Relaxed structures: amorphous As24Ge21Te30Se25

A learned potential made each cell by melting and quenching, and DFT then relaxed it at 0 K.

A cell of the glass, with its volume free (24 As, 21 Ge, 25 Se and 30 Te atoms), relaxed in r2SCAN+rVV10:
100
Lattice="14.565 0 0 0 14.565 0 0 0 14.565" pbc="T T T"
Te 9.382 14.443 0.012
As 3.166 11.116 0.143
Te 2.835 0.086 0.181
As 12.994 3.793 0.416
As 13.215 0.389 0.499
Ge 3.495 7.689 0.478
Te 9.345 10.163 0.453
Ge 7.893 12.334 0.451
Ge 0.809 1.687 0.802
Se 7.803 6.443 0.925
Te 14.062 12.46 0.86
Te 5.005 3.363 1.011
As 9.367 3.008 1.111
Se 11.624 7.605 1.098
Se 5.309 9.175 1.089
As 6.071 0.941 1.823
Ge 7.383 4.264 1.754
Se 2.583 6.26 2.134
Ge 9.828 6.505 2.186
As 8.495 1.042 2.339
Se 6.565 12.561 2.456
Ge 1.61 13.408 2.517
Se 3.001 11.482 2.555
Se 14.525 9.155 2.827
Te 12.178 0.721 2.853
Se 10.39 4.301 2.925
Se 1.358 2.476 2.978
Ge 9.374 10.185 3.045
Ge 5.592 9.01 3.471
As 5.151 2.438 3.568
Ge 1.478 7.622 3.742
Se 6.195 6.771 3.905
Se 7.136 3.721 4.103
As 7.235 10.939 4.085
Te 11.564 11.284 4.055
Ge 14.34 1.256 4.269
Te 9.347 7.941 4.301
Ge 13.038 9.154 4.738
As 3.1 4.736 4.825
Te 3.41 8.949 5.149
Te 12.2 6.761 5.184
Te 0.462 5.812 5.297
Te 0.858 13.663 5.271
As 6.894 0.476 5.606
Ge 4.577 6.489 5.653
As 8.824 13.47 5.708
Te 10.477 0.902 6.014
Te 4.861 13.416 6.02
Te 13.65 2.564 6.42
Se 9.485 4.424 6.748
Te 14.557 9.992 6.736
Te 3.249 3.218 6.871
As 8.279 6.465 7.321
Ge 14.261 0.198 7.42
Te 9.891 10.424 7.606
Se 5.969 9.821 7.813
Ge 6.324 12.199 7.79
Ge 9.245 2.315 7.881
Te 5.765 6.175 8.02
Se 12.531 13.207 7.959
Te 6.807 1.423 8.071
As 8.742 12.766 8.117
Ge 0.292 8.023 8.445
Te 2.527 11.431 8.407
Se 2.406 6.8 8.575
As 1.888 4.438 8.808
Se 12.844 6.78 8.882
Te 1.4 0.63 9.298
As 9.257 6.6 9.588
As 12.374 1.475 9.827
Ge 9.427 9.075 9.85
As 13.297 12.345 10.049
Te 4.966 12.75 10.048
Se 10.031 1.986 10.118
Te 4.168 3.917 10.104
Ge 5.75 10.172 10.168
As 1.206 12.743 10.201
Se 0.39 9.244 10.51
Te 7.203 5.786 11.009
Ge 13.015 7.948 10.96
As 13.152 3.453 11.152
Se 4.35 8.722 11.271
Se 7.887 10.263 11.271
As 12.669 14.209 11.592
Se 11.08 9.114 11.661
Te 10.372 13.07 11.674
As 7.138 13.611 11.663
Te 3.71 1.87 12.019
Se 0.532 2.381 12.098
Te 6.462 1.523 12.281
Te 10.223 5.004 12.737
Ge 6.231 7.781 12.651
Se 14.008 6.846 12.836
As 11.705 2.831 13.054
Te 4.217 5.941 13.268
Se 6.087 12.333 13.436
As 1.424 12.662 13.643
As 0.747 3.765 14.08
Ge 12.216 5.936 14.071
Se 1.784 9.226 14.313

A cell of the glass, with its volume free (24 As, 21 Ge, 25 Se and 30 Te atoms), relaxed in r2SCAN+rVV10:
100
Lattice="14.6898 0 0 0 14.6898 0 0 0 14.6898" pbc="T T T"
Te 4.975 1.922 0.084
Te 13.462 10.243 0.407
Se 12.466 3.473 0.552
Se 7.306 7.663 0.562
As 2.676 10.926 0.638
Te 1.132 6.992 0.738
Se 8.973 1.504 1.147
Te 7.205 3.29 1.104
Te 7.317 11.973 1.062
Te 0.726 13.664 1.894
Te 10.848 5.898 2.035
As 14.597 8.74 2.231
Ge 8.447 8.668 2.432
Te 11.04 8.579 2.519
As 1.97 9.994 2.779
Se 11.968 12.281 2.988
Se 4.8 5.689 3.052
Te 1.502 3.415 3.166
As 7.458 10.697 3.407
Te 5.114 13.972 3.382
Se 12.208 1.284 3.468
Se 5.283 9.594 3.487
As 1.143 12.073 3.898
Se 5.51 1.693 4.078
Se 8.781 13.924 4.062
Se 9.038 3.412 4.226
Se 8.16 7.104 4.182
As 13.549 11.021 4.287
Ge 5.833 7.384 4.364
Ge 11.157 14.038 4.366
As 1.515 1.166 4.517
Ge 3.081 4.94 4.554
Ge 11.251 2.876 4.935
Se 1.751 6.904 4.946
Te 12.791 4.902 5.307
Ge 3.7 1.498 5.613
As 5.733 12.917 5.712
Te 9.581 10.078 6.317
As 7.875 14.196 6.272
Te 2.837 10.396 6.423
Se 0.31 1.442 6.541
Te 13.497 8.419 6.528
As 8.328 3.375 6.553
Ge 13.027 11.863 6.553
Se 11.719 13.843 6.641
Ge 3.002 7.845 6.747
Te 3.893 3.814 6.803
Ge 0.452 3.896 6.758
Te 5.494 7.172 6.93
As 4.034 14.179 7.054
Te 10.554 2.087 7.333
Te 8.829 5.886 7.273
Ge 8.591 12.166 7.597
As 11.804 10.104 7.746
Ge 12.047 4.639 8.031
Se 0.031 12.571 8.091
Ge 1.233 10.547 8.424
As 5.765 0.489 8.492
Te 1.944 6.965 8.949
Te 6.424 11.258 8.854
Se 14.103 3.928 9.004
As 14.573 8.528 8.954
Se 10.137 12.707 9.362
Se 8.207 2.673 9.698
Ge 8.465 5.04 9.726
Te 11.29 7.368 9.715
Te 4.276 2.044 9.994
As 5.59 13.384 10.179
Ge 2.952 13.763 10.331
Se 0.078 0.423 10.383
Te 2.858 10.829 10.51
Se 6.569 6.103 10.636
As 9.677 10.701 10.631
As 10.685 5.095 10.815
Ge 6.535 2.46 11.439
Te 12.108 10.814 11.634
Ge 12.761 14.323 11.73
Se 11.256 1.782 11.977
As 12.239 8.232 12.02
Te 7.45 14.687 11.99
Te 0.8 9.728 12.073
Se 6.639 10.082 12.349
Ge 1.149 0.954 12.414
As 8.343 11.81 12.424
Ge 6.651 4.702 12.703
Te 1.235 3.562 12.782
Se 2.968 14.213 12.813
Te 4.392 7.812 12.904
Ge 13.254 2.689 13.139
As 9.85 5.529 13.137
Te 9.901 8.118 13.236
Ge 9.511 0.74 13.592
Te 4.099 4.347 13.708
Se 13.958 0.425 13.892
Ge 2.322 8.831 14.047
As 12.04 5.694 14.413
As 5.86 9.495 14.54
As 9.628 11.432 14.503
As 0.624 12.034 14.535
Se 10.796 13.549 14.51

A cell of the glass, with its volume free (24 As, 21 Ge, 25 Se and 30 Te atoms), relaxed in r2SCAN+rVV10:
100
Lattice="14.5924 0 0 0 14.5924 0 0 0 14.5924" pbc="T T T"
Se 5.328 4.179 0.027
As 14.31 1.678 0.166
Ge 3.211 10.497 0.504
Se 0.651 3.876 0.601
As 4.006 14.158 0.741
Te 12.544 5.567 0.891
Se 12.008 1.84 1.039
As 9.981 6.305 1.191
As 2.066 12.663 1.251
Ge 11.806 14.042 1.318
Te 9.277 13.33 1.484
Te 13.409 9.769 1.593
Se 8.602 2.983 1.816
Se 3.32 1.525 1.882
As 9.672 10.689 1.953
Te 4.056 8.672 2.093
Se 7.312 10.11 2.132
As 5.846 13.282 2.21
Se 6.682 6.253 2.593
As 0.705 3.903 3.032
Se 10.202 7.797 3.09
As 1.18 7.248 3.162
Se 13.118 13.494 3.251
As 12.92 4.631 3.356
As 8.465 4.837 3.365
Ge 7.833 8.182 3.474
Te 6.641 0.745 3.573
Ge 12.541 11.194 3.573
As 1.34 9.723 3.75
As 2.166 12.744 3.711
Ge 2.323 0.616 3.844
Se 0.145 1.693 3.809
As 4.5 11.879 3.759
As 13.528 6.881 4.215
Se 10.275 11.009 4.281
Se 13.949 10.22 5.196
Se 10.636 1.554 5.297
Se 7.386 3.775 5.303
Ge 2.233 7.019 5.381
Ge 5.439 0.128 5.766
Te 4.275 5.523 5.895
Se 10.842 5.495 5.879
Te 7.331 8.847 5.896
Se 5.37 12.352 5.915
Se 3.288 1.169 5.988
Te 2.914 9.462 5.991
Ge 9.551 3.486 6.228
As 0.057 6.392 6.394
Te 13.598 14.045 6.64
As 10.146 12.915 6.976
Te 1.1 4.113 7.171
Ge 5.322 7.615 7.308
As 11.286 0.508 7.366
Te 6.964 0.914 7.778
Ge 11.621 4.769 8.017
Te 1.228 11.417 7.96
As 7.892 13.087 8.095
Te 13.391 2.912 8.194
Te 14.21 8.039 8.436
Se 9.619 3.597 8.599
Te 10.24 8.416 8.634
Se 6.712 6.072 8.766
Se 11.048 12.082 9.053
As 2.178 2.231 9.216
As 4.295 3.541 9.219
Ge 12.139 6.727 9.33
Te 14.54 13.596 9.304
Te 4.374 13.341 9.648
Ge 8.064 7.586 9.951
Te 7.209 10.056 10.123
Ge 2.711 11.359 10.146
Ge 9.282 13.326 10.122
Se 3.453 9.134 10.396
As 2.347 0.121 10.486
Se 13.43 9.902 10.52
Te 9.914 1.101 10.831
Se 5.826 2.525 10.805
As 3.861 5.448 10.882
Ge 11.163 9.029 11.315
Ge 1.184 3.036 11.355
Te 1.334 5.597 11.39
Se 11.899 6.633 11.656
Ge 5.35 9.47 11.861
Te 1.31 12.306 12.209
Te 13.495 2.166 12.259
Ge 4.473 3.627 12.425
Ge 8.215 6.871 12.384
Te 8.744 12.295 12.451
Te 9.12 4.435 12.65
Ge 14.485 10.135 12.668
Se 2.727 2.092 12.946
Te 5.758 7.284 13.23
As 9.53 0.084 13.289
Te 5.068 11.473 13.474
Te 12.827 13.291 13.619
Te 7.012 0.818 13.683
Te 9.771 8.265 14.004
Te 1.635 8.676 14.001
As 12.403 10.73 13.965
Ge 7.487 3.266 14.321

A cell of the glass, with its volume free (24 As, 21 Ge, 25 Se and 30 Te atoms), relaxed in r2SCAN+rVV10:
100
Lattice="14.4784 0 0 0 14.4784 0 0 0 14.4784" pbc="T T T"
Te 7.964 5.189 0.031
Se 1.716 11.873 0.157
Se 14.408 6.24 0.587
As 0.441 8.571 0.953
Se 4.991 5.494 1.116
Te 12.775 1.817 1.167
As 4.002 9.502 1.483
Ge 6.853 7.167 1.581
Ge 10.846 7.837 1.799
Te 10.845 5.24 1.947
Se 13.885 14.118 1.948
Te 10.314 13.21 2.127
Se 1.87 3.808 2.181
As 7.723 13.698 2.152
As 4.58 11.739 2.423
Se 3.228 0.413 2.524
Ge 13.03 8.702 2.527
As 13.461 5.275 2.671
Se 6.979 11.467 2.94
Te 8.064 2.691 2.952
Ge 3.679 5.104 3.004
Se 9.262 8.634 3.396
As 4.792 8.385 3.566
Se 12.674 10.714 3.721
Ge 5.289 1.002 3.816
Te 11.787 2.334 3.778
As 2.191 2.103 3.864
Se 2.822 7.072 4.018
Se 13.634 7.114 4.202
As 8.053 0.455 4.288
As 10.609 0.023 4.374
As 4.137 10.582 4.574
Ge 10.798 9.797 4.843
Te 4.383 3.409 4.946
Ge 10.122 6.081 4.94
Se 7.638 5.886 5.17
Te 1.631 10.592 5.37
As 7.907 3.537 5.486
Ge 6.415 11.395 5.628
Te 4.009 13.966 5.645
Se 0.085 14.352 5.798
Te 0.066 4.07 5.921
Se 6.862 8.994 6.061
Te 9.587 11.715 6.103
As 12.584 12.933 6.349
Te 10.405 3.639 6.392
Te 10.944 8.161 6.924
Ge 0.09 1.792 7.275
Ge 1.659 12.425 7.335
Ge 8.72 9.532 7.424
Se 4.356 6.37 7.637
Se 9.144 0.519 7.89
Se 0.862 7.664 7.863
Te 13.76 11.138 7.885
Te 5.272 14.195 8.111
Ge 0.315 5.347 8.201
Ge 11.356 14.076 8.253
Te 2.41 2.034 8.443
As 7.633 13.088 8.366
Te 3.762 10.381 8.582
Te 8.482 6.441 8.868
Ge 3.007 7.867 8.9
Te 5.921 3.078 8.983
Te 12.722 1.64 9.07
Te 12.352 5.364 9.129
Ge 5.965 5.706 9.292
Se 8.085 10.138 9.648
As 1.971 4.245 9.766
Te 11.334 12.342 10.185
As 7.167 14.069 10.609
As 8.729 8.161 10.908
Se 11.099 8.761 10.884
Se 2.651 12.953 11.023
Ge 3.981 10.971 11.125
As 8.525 3.48 11.281
As 2.927 7.164 11.287
Te 4.794 2.57 11.424
As 10.712 2.257 11.459
Se 0.377 3.551 11.456
Se 0.505 9.586 11.53
As 13.27 5.369 11.598
Te 5.49 6.771 11.621
Ge 9.322 13.28 11.587
Ge 6.102 12.204 11.928
Te 14.188 0.323 12.406
As 9.616 5.389 12.503
As 2.681 9.266 12.544
Te 7.129 1.983 12.919
As 11.745 7.747 12.948
As 11.659 3.991 12.987
Te 8.295 11.375 13.1
Ge 2.947 13.474 13.308
Te 10.267 0.506 13.374
Ge 13.581 9.402 13.479
Te 1.921 1.319 13.76
Se 5.215 13.276 13.918
Se 12.378 11.406 14.053
Te 5.896 9.017 14.246
Se 10.023 8.799 14.306
Ge 14.108 13.012 14.319

A cell of the glass, with its volume free (24 As, 21 Ge, 25 Se and 30 Te atoms), relaxed in r2SCAN+rVV10:
100
Lattice="14.7078 0 0 0 14.7078 0 0 0 14.7078" pbc="T T T"
Se 11.548 10.523 0.332
Ge 12.782 8.43 0.358
Se 5.693 7.463 0.635
Ge 9.34 9.619 0.612
Ge 11.702 0.984 0.684
Te 7.64 4.013 0.701
Se 1.302 1.539 0.908
Se 11.534 3.353 0.924
Ge 1.322 13.868 0.969
As 5.521 0.689 1.17
Ge 3.563 2.211 1.266
As 13.707 13.067 1.277
As 5.163 5.237 1.403
Ge 8.172 14.457 1.858
As 8.328 6.247 2.047
As 4.125 8.654 2.17
Te 2.603 6.497 2.406
As 7.139 2.038 2.475
Se 12.821 0.132 2.606
Se 2.777 12.856 2.57
Te 13.236 7.82 2.813
Se 10.497 5.957 3.065
As 0.58 9.454 3.058
Te 8.531 9.608 3.128
Ge 13.998 11.589 3.283
Te 6.019 12.117 3.306
As 4.606 14.301 3.303
Te 3.217 3.111 3.711
Se 9.524 14.261 3.878
As 5.452 4.345 4.44
Se 11.855 11.469 4.358
Ge 9.826 7.781 4.504
Ge 3.804 6.24 4.735
Te 4.899 8.614 4.694
Se 0.356 12.962 4.934
Ge 7.831 13.047 4.97
Te 0.876 9.224 5.686
Te 0.777 1.696 5.843
Se 11.702 8.438 5.801
As 0.161 6.701 5.915
Te 11.918 4.278 5.978
Ge 12.982 12.663 6.086
As 2.233 5.383 6.447
Se 8.636 6.799 6.39
Te 8.765 11.133 6.448
Se 11.855 14.703 6.607
Te 3.13 0.464 6.715
Te 6.626 14.344 6.907
Ge 10.951 6.519 6.995
Te 5.398 3.81 7.056
Te 2.558 12.51 7.245
Ge 13.644 1.245 7.601
As 7.737 2.884 7.908
As 6.545 11.859 7.865
Te 3.635 6.834 8.137
Te 13.199 11.138 8.187
As 12.547 3.371 8.339
Ge 14.349 6.617 8.367
Se 0 4.318 8.985
Te 11.976 7.276 9.269
Ge 10.179 11.264 9.293
Se 5.43 9.128 9.387
As 6.261 1.625 9.468
Te 8.321 4.96 9.484
Ge 1.625 7.588 9.562
Te 3.929 12.99 9.688
Te 0.002 0.243 9.761
Se 1.583 9.943 9.864
Se 7.692 12.011 10.039
Ge 13.065 12.976 10.042
Se 10.769 13.565 10.196
As 7.59 9.615 10.53
Ge 3.846 10.499 10.491
As 5.211 3.441 10.853
Te 3.041 1.972 11.05
Te 7.994 1.024 11.337
Te 11.627 4.271 11.448
Se 10.334 9.938 11.447
Se 2.051 6.322 11.535
As 9.036 4.081 11.892
Se 13.502 11.748 11.975
As 14.486 6.365 12.354
Te 7.912 6.524 12.49
Se 5.543 13.479 12.451
Ge 11.039 12.057 12.58
As 6.181 2.323 12.892
As 6.671 9.491 12.867
As 4.237 9.972 12.877
As 4.254 0.727 13.064
Te 13.181 0.762 13.269
Te 1.831 12.758 13.352
Ge 12.751 3.329 13.573
Te 0.311 8.538 13.777
Se 0.075 4.559 13.914
Se 11.495 6.714 14.035
As 4.279 12.122 14.06
Te 3.799 4.135 14.152
Te 7.767 11.423 14.242
Ge 9.246 7.232 14.614
Se 9.699 14.668 14.701

A cell of the glass, with its volume free (24 As, 21 Ge, 25 Se and 30 Te atoms), relaxed in r2SCAN+rVV10:
100
Lattice="14.6119 0 0 0 14.6119 0 0 0 14.6119" pbc="T T T"
Te 3.047 1.003 0.012
Te 4.811 4.715 0.094
Ge 11.261 7.862 0.303
Se 10.148 0.829 0.722
Te 2.365 3.604 0.683
Se 12.452 10.018 0.706
As 1.327 10.367 1.241
Ge 10.882 3.005 1.315
Te 14.008 6.758 1.816
Se 0.408 12.493 1.884
As 4.55 0.36 2.063
Se 7.471 6.927 2.115
As 5.791 8.613 2.306
Te 9.012 11.451 2.3
Te 3.617 11.036 2.426
As 13.031 2.944 2.525
Ge 9.632 8.115 2.643
Te 8.882 3.842 2.741
Te 5.238 2.762 2.922
Se 2.992 6.609 3.138
Ge 12.819 5.173 3.478
Ge 7.114 10.225 3.614
Te 11.635 13.968 3.632
As 2.721 0.359 3.711
Se 12.153 10.077 3.717
As 1.93 12.565 3.819
Ge 0.815 7.088 3.988
Te 10.305 5.805 4.1
As 4.445 8.047 4.418
Se 8.075 0.204 4.527
Ge 12.288 1.707 4.519
As 10.245 11.233 4.645
Se 5.882 12.052 4.56
Te 1.156 3.44 4.746
Ge 6.077 1.447 4.974
Se 0.909 9.243 4.981
As 13.794 13.184 5.022
Te 8.707 9.077 5.353
As 14.262 5.454 5.48
Se 5.733 6.315 5.486
Se 4.135 0.177 5.702
Ge 13.261 9.529 5.743
Se 10.741 2.845 6.011
As 13.628 0.59 6.366
Ge 8.815 1.466 6.402
As 5.312 10.824 6.535
Se 6.916 2.931 6.616
Te 2.819 3.978 6.862
Se 12.13 7.822 6.865
Te 2.927 11.738 6.991
Te 13.3 11.697 7.151
As 6.266 7.661 7.442
Se 8.816 12.555 7.352
Se 1.121 0.432 7.517
As 2.561 7.263 7.63
Se 13.341 3.543 8.079
Ge 6.566 12.222 8.147
Te 8.293 6.242 8.244
As 11.591 14.498 8.188
As 9.067 0.054 8.477
Se 5.718 14.342 8.666
Ge 1.011 3.919 8.839
Te 2.358 9.724 8.794
As 4.51 7.048 9.167
Ge 13.053 8.403 9.244
Se 4.794 4.635 9.305
As 12.457 1.834 9.558
Ge 0.041 0.698 9.68
Te 1.015 6.44 9.686
Te 11.003 10.774 9.828
Te 6.916 10.388 10.045
Ge 7.012 5.013 10.144
Ge 11.868 13.238 10.309
Te 11.201 6.889 10.486
Te 1.709 2.334 10.81
Te 8.303 2.878 10.822
Se 14.234 13.269 10.847
Ge 6.581 14.025 11.033
Se 4.22 13.138 11.574
Ge 5.033 10.849 11.777
As 10.577 0.007 11.953
As 2.892 9.515 11.96
Se 14.033 9.083 12.124
Te 6.108 1.843 12.165
Te 6.622 6.635 12.172
Ge 10.598 10.633 12.403
As 12.332 3.591 12.459
As 4.098 5.909 12.486
Te 14.344 5.299 12.685
Ge 12.555 7.258 12.72
Te 9.224 12.728 13.123
As 12.888 10.917 13.207
Te 9.175 8.821 13.521
Te 1.868 11.44 13.46
Se 13.504 1.875 13.705
Te 3.417 7.952 13.977
Se 5.96 11.045 13.965
As 12.01 14.606 13.957
Se 10.75 4.505 14.087
Ge 4.226 12.768 14.17
